Relaxed structures: Fd-3m Ge(100) on I41/a BaMoO4(001)

2 cells of Ge(100) on 1 of BaMoO4(001), with [010] along [100]; the film is strained by −1.2% and −1.2% in the plane and +1.2% along its normal. The learned potential PET-MAD placed the film on the substrate, for up to three pairs of terminations. DFT then relaxed up to 6 Å on each side of the interface, with the rest of the substrate held and the rest of the film rigid, and the same atoms of each slab alone.

The interface (Ba6Ge32H4Mo6O24), relaxed in r2SCAN+rVV10:
72
Lattice="5.5882 0 0 0 5.5882 0 0 0 56" pbc="T T F"
O 4.354 2.029 7.033
O 1.219 3.564 7.032
Mo 5.584 2.792 8.024
Ba 2.793 5.587 7.969
O 0.779 1.482 8.962
O 4.805 4.098 8.971
O 3.495 1.492 10.133
O 2.093 4.094 10.134
Ba 5.588 0.001 11.113
Mo 2.795 2.794 11.116
O 1.496 2.102 12.107
O 4.093 3.486 12.107
O 4.093 0.692 13.278
O 1.496 4.896 13.278
Mo 2.794 0 14.27
Ba 0 2.794 14.27
O 2.102 1.299 15.263
O 3.486 4.29 15.263
O 4.896 1.299 16.434
O 0.692 4.29 16.434
Mo 0 0 17.427
Ba 2.794 2.794 17.427
O 1.299 0.692 18.419
O 4.29 4.896 18.419
O 4.29 2.102 19.591
O 1.299 3.486 19.591
Mo 0.001 2.795 20.581
Ba 2.796 5.574 20.576
O 0.661 1.498 21.595
O 4.925 4.098 21.579
O 3.395 1.365 22.77
O 2.181 4.076 22.753
Mo 2.912 2.781 23.719
Ba 0.1 0.023 23.809
O 4.353 3.34 24.496
O 1.603 2.34 24.92
Ge 3.573 0.229 26.411
Ge 1.844 2.006 26.859
Ge 5.358 1.138 27.904
Ge 2.709 4.066 27.928
Ge 4.118 2.665 29.371
Ge 1.2 5.347 29.369
Ge 2.656 1.216 30.744
Ge 5.454 4.008 30.858
Ge 1.258 2.611 32.226
Ge 4.053 5.405 32.226
Ge 5.449 1.213 33.658
Ge 2.655 4.008 33.658
Ge 4.053 2.611 35.09
Ge 1.258 5.405 35.09
Ge 2.655 1.213 36.522
Ge 5.449 4.008 36.522
Ge 1.258 2.611 37.954
Ge 4.053 5.405 37.954
Ge 5.449 1.213 39.386
Ge 2.655 4.008 39.386
Ge 4.053 2.611 40.818
Ge 1.258 5.405 40.818
Ge 2.655 1.213 42.25
Ge 5.449 4.008 42.25
Ge 1.259 2.61 43.682
Ge 4.053 5.404 43.682
Ge 5.449 1.214 45.118
Ge 2.655 4.008 45.118
Ge 4.05 2.609 46.54
Ge 1.256 5.403 46.54
Ge 2.67 1.196 47.933
Ge 5.464 3.99 47.933
H 3.522 0.345 48.856
H 1.845 2.021 48.903
H 0.728 3.139 48.856
H 4.639 4.816 48.903

The strained slab of Fd-3m Ge(100) alone (Ge32H4), relaxed in r2SCAN+rVV10:
36
Lattice="5.5882 0 0 0 5.5882 0 0 0 35.84" pbc="T T F"
Ge 0.908 2.992 6.623
Ge 4.783 4.706 7.444
Ge 5.553 1.295 8.252
Ge 2.606 3.935 8.253
Ge 4.042 2.537 9.731
Ge 1.361 5.444 9.731
Ge 5.483 4.002 11.117
Ge 2.685 1.212 11.227
Ge 1.29 2.605 12.6
Ge 4.084 5.399 12.6
Ge 5.481 1.208 14.032
Ge 2.687 4.002 14.032
Ge 4.084 2.605 15.464
Ge 1.29 5.399 15.464
Ge 2.687 1.208 16.896
Ge 5.481 4.002 16.896
Ge 1.29 2.605 18.328
Ge 4.084 5.399 18.328
Ge 5.481 1.208 19.76
Ge 2.687 4.002 19.76
Ge 4.084 2.605 21.192
Ge 1.29 5.399 21.192
Ge 2.687 1.208 22.624
Ge 5.481 4.002 22.624
Ge 1.29 2.604 24.056
Ge 4.084 5.398 24.056
Ge 5.48 1.208 25.491
Ge 2.686 4.003 25.491
Ge 4.081 2.603 26.914
Ge 1.287 5.397 26.914
Ge 2.701 1.19 28.307
Ge 5.495 3.985 28.307
H 3.554 0.34 29.229
H 0.76 3.134 29.229
H 1.876 2.016 29.276
H 4.67 4.81 29.276
